Relaxed surfaces of La2SbCl2 (P-3m1)

Miller indices refer to the conventional cell with roughly a = 4.4 Å, c = 10.3 Å. A slab's termination, or an adsorbate's site, needn't be the most stable one. Unless it was free, the lattice is the bulk crystal's, which may come from another functional.

A (0001) slab (2 Cl, 2 La and 1 Sb atoms), relaxed in r2SCAN:
5
Lattice="4.5834 0 0 -2.2917 3.9693 0 0 0 22.0603" pbc="T T F"
Cl 0 2.646 7.741
La 2.292 1.323 9.224
Sb 0 0 11.03
La 0 2.646 12.836
Cl 2.292 1.323 14.32

A (0001) slab with H2O added as an adsorbate (6 Cl, 2 H, 6 La, 1 O and 3 Sb atoms), relaxed in r2SCAN with the first 9 atoms held:
18
Lattice="0 7.9386 0 -6.8751 3.9693 0 0 0 22.0603" pbc="T T F"
Cl -4.583 2.646 6.491
Cl 0 2.646 6.491
Cl -2.292 6.616 6.491
La -2.292 1.323 7.974
La -4.583 5.292 7.974
La 0 5.292 7.974
Sb 0 0 9.78
Sb -2.292 3.969 9.78
Sb -4.583 7.939 9.78
La -2.276 6.609 11.552
La -4.599 10.578 11.552
La 0 2.664 11.662
Cl -4.392 5.194 13.108
Cl 0 5.433 13.056
Cl -2.483 9.163 13.108
O 0 2.478 14.312
H -0.778 1.983 14.603
H -6.097 5.953 14.603
